Relaxed surfaces of ScSbNi (F-43m)

Miller indices refer to the conventional cell with roughly a = 6.2 Å. A slab's termination, or an adsorbate's site, needn't be the most stable one. Unless it was free, the lattice is the bulk crystal's, which may come from another functional.

A (110) slab (14 Ni, 14 Sb and 14 Sc atoms), relaxed in r2SCAN with the first 24 atoms held:
42
Lattice="4.4497 0 0 0 12.5856 0 0 0 30.4739" pbc="T T F"
Sc 0 0 11.9
Sb 2.225 1.573 11.9
Ni 0 3.146 11.9
Sc 0 6.293 11.9
Sb 2.225 7.866 11.9
Ni 0 9.439 11.9
Ni 2.225 0 14.125
Sc 2.225 3.146 14.125
Sb 0 4.72 14.125
Ni 2.225 6.293 14.125
Sc 2.225 9.439 14.125
Sb 0 11.012 14.125
Sc 0 0 16.349
Sb 2.225 1.573 16.349
Ni 0 3.146 16.349
Sc 0 6.293 16.349
Sb 2.225 7.866 16.349
Ni 0 9.439 16.349
Ni 2.225 0 18.574
Sc 2.225 3.146 18.574
Sb 0 4.72 18.574
Ni 2.225 6.293 18.574
Sc 2.225 9.439 18.574
Sb 0 11.012 18.574
Sb 2.225 2.232 7.662
Ni 0 3.46 7.958
Sb 0 5.706 9.005
Sb 0 11.384 9.195
Sc 0 1.792 9.547
Ni 2.225 0.242 9.74
Ni 2.225 6.374 9.977
Sc 2.225 4.018 10.079
Sc 2.225 10.435 10.725
Sc 0 1.001 19.737
Sc 0 7.157 20.401
Ni 0 9.515 20.494
Ni 0 3.384 20.733
Sc 2.225 4.93 20.931
Sb 2.225 1.937 21.276
Sb 2.225 8.845 21.465
Ni 2.225 6.601 22.516
Sb 0 5.372 22.815

A (210) slab (20 Ni, 20 Sb and 20 Sc atoms), relaxed in r2SCAN with the first 28 atoms held:
60
Lattice="6.2928 0 0 0 14.0711 0 0 0 28.9711" pbc="T T F"
Sc 0 5.628 11.671
Ni 3.146 5.628 11.671
Ni 0 12.664 11.671
Sc 3.146 12.664 11.671
Sb 4.72 3.518 12.375
Sb 1.573 10.553 12.375
Sc 0 1.407 13.078
Ni 3.146 1.407 13.078
Ni 0 8.443 13.078
Sc 3.146 8.443 13.078
Sb 1.573 6.332 13.782
Sb 4.72 13.368 13.782
Ni 0 4.221 14.486
Sc 3.146 4.221 14.486
Sc 0 11.257 14.486
Ni 3.146 11.257 14.486
Sb 1.573 2.111 15.189
Sb 4.72 9.146 15.189
Ni 0 0 15.893
Sc 3.146 0 15.893
Sc 0 7.036 15.893
Ni 3.146 7.036 15.893
Sb 4.72 4.925 16.596
Sb 1.573 11.96 16.596
Sc 0 2.814 17.3
Ni 3.146 2.814 17.3
Ni 0 9.85 17.3
Sc 3.146 9.85 17.3
Sc 1.033 1.932 8.171
Sb 4.289 1.981 8.189
Ni 2.63 3.842 8.155
Sb 1.573 9.077 8.44
Sb 0.299 4.735 8.747
Sc 1.587 11.999 9.145
Sc 2.575 6.448 9.202
Ni 3.053 0.042 9.262
Ni 0.167 7.152 9.432
Sb 4.73 12.229 9.374
Ni 6.166 2.743 10.342
Ni 3.075 10.221 10.303
Sc 5.949 9.91 10.391
Sc 2.492 3.321 10.562
Sb 1.288 0.612 10.832
Sb 4.528 7.669 10.922
Sb 1.381 7.809 18.049
Sb 4.435 0.795 18.139
Sc 5.638 12.157 18.409
Sc 2.802 5.568 18.58
Ni 3.02 12.735 18.629
Ni 6.221 5.257 18.669
Ni 3.314 8.326 19.539
Sb 1.584 3.249 19.597
Ni 6.199 1.365 19.71
Sc 4.733 3.479 19.826
Sc 5.721 9.031 19.769
Sb 3.445 10.743 20.225
Sb 4.719 6.401 20.531
Ni 5.776 11.636 20.816
Sb 1.143 13.498 20.782
Sc 4.18 13.546 20.8

A (110) slab (7 Ni, 7 Sb and 7 Sc atoms), relaxed in r2SCAN with the first 9 atoms held:
21
Lattice="4.4497 0 0 0 6.2928 0 0 0 28.249" pbc="T T F"
Sc 0 0 11.9
Sb 2.225 1.573 11.9
Ni 0 3.146 11.9
Ni 2.225 0 14.125
Sc 2.225 3.146 14.125
Sb 0 4.72 14.125
Sc 0 0 16.349
Sb 2.225 1.573 16.349
Ni 0 3.146 16.349
Sb 2.225 1.927 6.726
Ni 0 2.899 7.811
Sc 0 0.593 8.066
Sc 2.225 2.86 9.398
Sb 0 4.58 9.737
Ni 2.225 6.056 10.016
Ni 2.225 6.056 18.233
Sb 0 4.58 18.512
Sc 2.225 2.86 18.851
Sc 0 0.593 20.183
Ni 0 2.899 20.438
Sb 2.225 1.927 21.523

A (211) slab (20 Ni, 20 Sb and 20 Sc atoms), relaxed in r2SCAN with the first 18 atoms held:
60
Lattice="8.8994 0 0 4.4497 10.8995 0 0 0 27.7451" pbc="T T F"
Sc 2.225 0 12.588
Sc 6.675 0 12.588
Sb 2.225 2.725 12.588
Sb 6.675 2.725 12.588
Ni 2.225 5.45 12.588
Ni 6.675 5.45 12.588
Sc 4.45 3.633 13.873
Sc 8.899 3.633 13.873
Sb 4.45 6.358 13.873
Sb 8.899 6.358 13.873
Ni 4.45 9.083 13.873
Ni 8.899 9.083 13.873
Ni 2.225 1.817 15.157
Ni 6.675 1.817 15.157
Sc 6.675 7.266 15.157
Sc 11.124 7.266 15.157
Sb 6.675 9.991 15.157
Sb 11.124 9.991 15.157
Sb 6.675 10.438 7.827
Sc 6.675 7.676 7.951
Sb 4.266 2.976 8.709
Sb 9.083 2.976 8.709
Sb 11.124 7.068 8.657
Sc 4.704 0.202 9.034
Sc 8.645 0.202 9.034
Ni 4.505 5.51 9.137
Ni 8.844 5.51 9.137
Ni 2.225 1.644 9.485
Sc 6.675 3.62 9.957
Ni 6.675 9.01 10.055
Sc 2.225 4.402 10.156
Sb 6.675 6.41 10.328
Ni 11.124 9.207 10.276
Ni 4.27 1.685 11.136
Ni 9.08 1.685 11.136
Sc 3.884 6.952 11.095
Sc 9.465 6.952 11.095
Sb 4.484 9.75 11.42
Sb 8.865 9.75 11.42
Sc 4.48 0.744 15.918
Sc 8.869 0.744 15.918
Ni 4.461 6.038 16.457
Ni 8.888 6.038 16.457
Sb 3.883 3.51 16.691
Sb 9.466 3.51 16.691
Sc 4.2 8.544 16.993
Sc 9.149 8.544 16.993
Sc 6.675 4.22 17.302
Ni 6.675 0.012 17.428
Ni 6.675 9.682 17.612
Sb 11.124 6.571 17.885
Ni 5.438 1.981 18.033
Ni 7.911 1.981 18.033
Sb 6.675 7.106 17.953
Sc 2.225 1.668 18.093
Sb 4.666 10.663 18.872
Sb 8.683 10.663 18.872
Ni 6.675 5.309 19.494
Sc 6.675 0.364 19.982
Sb 6.675 3.051 20.117

A (311) slab (16 Ni, 16 Sb and 16 Sc atoms), relaxed in r2SCAN with the first 22 atoms held:
48
Lattice="7.7071 0 0 2.569 8.5205 0 0 0 30.0788" pbc="T T F"
Sb 6.423 2.711 11.719
Sb 7.707 6.971 11.719
Ni 3.854 3.486 12.193
Ni 5.138 7.746 12.193
Sc 5.138 0.775 13.142
Sc 6.423 5.035 13.142
Sb 2.569 1.549 13.616
Sb 3.854 5.809 13.616
Ni 7.707 2.324 14.091
Ni 8.992 6.584 14.091
Sc 2.569 3.873 15.039
Sc 3.854 8.133 15.039
Sb 6.423 0.387 15.514
Sb 7.707 4.648 15.514
Ni 3.854 1.162 15.988
Ni 5.138 5.422 15.988
Sc 6.423 2.711 16.937
Sc 7.707 6.971 16.937
Sb 3.854 3.486 17.411
Sb 5.138 7.746 17.411
Ni 0 0 17.885
Ni 1.285 4.26 17.885
Sb 4.68 0.851 8.094
Sb 5.954 5.196 8.255
Sb 1.715 4.054 8.604
Sc 8.446 6.755 8.602
Ni 2.327 1.571 8.781
Ni 3.534 5.938 8.875
Sb 3.065 8.388 9.55
Sc 4.431 3.241 9.64
Sc 5.703 7.593 9.776
Ni 5.888 0.496 10.355
Ni 7.551 4.776 10.375
Sc 1.568 2.299 10.994
Sc 2.602 5.577 11.06
Sc 3.201 1.356 19.117
Sb 8.103 2.213 19.12
Sc 4.387 5.653 19.127
Sb 9.192 6.501 19.268
Ni 5.347 3.044 19.495
Ni 6.59 7.324 19.791
Sc 6.021 0.643 20.226
Sc 7.262 4.628 20.301
Ni 1.854 1.936 21.104
Ni 3.027 5.887 21.121
Sc 3.856 3.488 21.422
Sb 3.659 0.444 21.929
Sb 5.37 6.144 21.903
